Relaxed structures from a DFT study of C on Si's site next to interstitial K in SiO2 (P3221)

They can include metastable forms, forms that only their symmetry keeps from distorting, and reference structures, such as a clean host or a free molecule. Many lattices were held, and may come from another functional. Learned potentials proposed many of the starting structures, and made any amorphous part.

A supercell with the defect (1 C, 1 K, 96 O and 47 Si atoms, charge +1), relaxed in r2SCAN:
145
Lattice="-12.2981 4.2602 0 -2.4596 -12.7805 0 7.3788 4.2602 10.8321" pbc="T T T"
Si -6.109 -10.431 0.082
Si -13.422 -6.29 0.084
Si -8.623 -6.336 0.087
Si -8.461 2.323 0.074
O -9.629 -1.568 0.496
O -12.019 2.329 0.465
O -4.615 -10.216 0.641
O -7.137 -6.053 0.645
O -2.085 -5.941 0.575
O -4.661 -1.839 0.625
O -7.065 2.602 0.827
O -12.013 -6.16 0.871
O -7.196 -2.555 0.888
O -4.574 -6.514 1.107
O -11.985 -2.487 1.107
O -2.179 -2.55 1.11
O -2.188 -11.024 1.194
O -9.536 1.779 1.156
O -9.544 -6.945 1.279
O -4.602 1.914 1.321
Si -8.59 -2.152 1.602
Si -11.05 1.928 1.686
Si -3.651 -10.772 1.809
Si -1.147 -6.525 1.754
Si -6.029 -6.41 1.756
Si -3.626 -2.293 1.776
Si -10.967 -6.656 1.995
Si -6.036 2.209 2
O -1.738 -7.913 2.335
O -9.21 -3.488 2.27
O -6.346 -7.85 2.418
O -11.524 0.553 2.381
O -1.704 0.605 2.405
O -4.11 -3.663 2.467
O 1.194 -1.136 2.788
O -8.342 -1.041 2.755
O -6.572 0.913 2.78
O -8.984 4.768 2.803
O -6.064 -5.313 2.94
O -3.574 -1.146 2.912
O -3.604 -9.667 2.986
O -1.081 -5.469 2.974
O -10.744 -5.492 3.108
O -5.922 3.429 3.089
Si -9.926 -4.158 3.543
Si -2.6 -8.54 3.554
Si -7.242 -8.329 3.65
Si -0.159 -4.291 3.571
Si -5.078 -4.233 3.622
Si -2.638 -0.012 3.568
Si 2.16 -0.256 3.699
Si -7.581 0.037 3.673
O -1.11 -3.129 4.161
O -3.549 1.157 4.196
O -3.467 -7.405 4.295
O -10.922 -3.113 4.259
O -5.992 -3.068 4.257
O -8.771 0.977 4.315
O -8.003 -7.068 4.359
O 1.359 0.903 4.469
O -1.591 -9.251 4.595
O -8.774 -4.564 4.621
O -1.718 -0.638 4.743
O -4.181 -4.913 4.777
O 0.778 -4.863 4.759
O -3.918 3.705 4.777
O -6.726 -0.632 4.859
O -9.428 3.068 4.873
K -7.501 4.459 5.112
Si -1.193 -2.037 5.349
Si -3.592 -6.262 5.43
Si 1.314 -6.237 5.414
Si -8.262 -5.847 5.426
C -8.85 1.852 5.357
Si -3.685 2.225 5.392
Si 1.291 2.219 5.418
Si -6.109 -1.999 5.459
O -7.547 2.145 5.865
O 0.275 -1.813 5.982
O 2.773 2.528 5.998
O -2.143 -5.938 6.058
O -9.527 -1.737 6.067
O -4.648 -1.732 6.086
O -6.9 -5.612 6.224
O -4.983 1.796 6.243
O -2.362 2.283 6.29
O 2.688 -2.894 6.373
O -2.185 -2.561 6.51
O -6.979 6.485 6.484
O -4.585 -6.793 6.601
O 0.313 -6.737 6.579
O -7.088 -2.532 6.63
O 0.247 1.888 6.596
Si -6.376 1.922 7.021
Si 1.327 -2.309 7.092
Si -1.149 -6.482 7.209
Si -3.613 -2.278 7.204
Si 3.834 2.235 7.175
Si -6.005 -6.458 7.289
Si -8.547 -2.24 7.254
Si -1.181 1.983 7.342
O 3.5 0.745 7.718
O -4.301 4.953 7.7
O -1.71 -7.877 7.789
O 3.176 -7.852 7.911
O -4.146 -3.649 7.871
O 0.769 -3.558 7.93
O -6.615 0.604 7.893
O -6.27 3.24 7.979
O 1.666 -1.079 8.068
O -1.474 0.577 8.085
O -3.475 -1.15 8.347
O -1.064 -5.394 8.4
O 3.845 -5.417 8.449
O -1.14 3.191 8.421
O 3.725 3.263 8.393
O -5.842 -5.522 8.589
Si 2.508 0.066 8.82
Si -5.281 4.258 8.796
Si -0.127 4.306 9.007
Si 2.244 -8.435 9.093
Si -4.985 -4.259 9.112
Si -0.181 -4.218 9.057
Si -7.495 -0.036 9.093
Si -2.583 -0.04 9.093
O 1.507 1.15 9.477
O -6.187 5.396 9.506
O -3.561 1.131 9.602
O -5.95 -3.132 9.739
O -1.176 -3.112 9.681
O 3.87 -3.146 9.724
O -0.95 5.49 9.727
O 1.305 -7.326 9.783
O -4.389 3.545 9.94
O 3.407 -0.567 9.994
O 0.868 3.642 10.09
O 0.741 -4.803 10.248
O -6.5 -0.639 10.222
O 5.644 3.634 10.193
O -4.004 -4.78 10.287
O -1.85 -0.688 10.376
Si 1.32 2.216 10.687
Si 6.153 2.198 10.732
Si -3.697 2.3 10.706
Si 3.841 -1.911 10.761
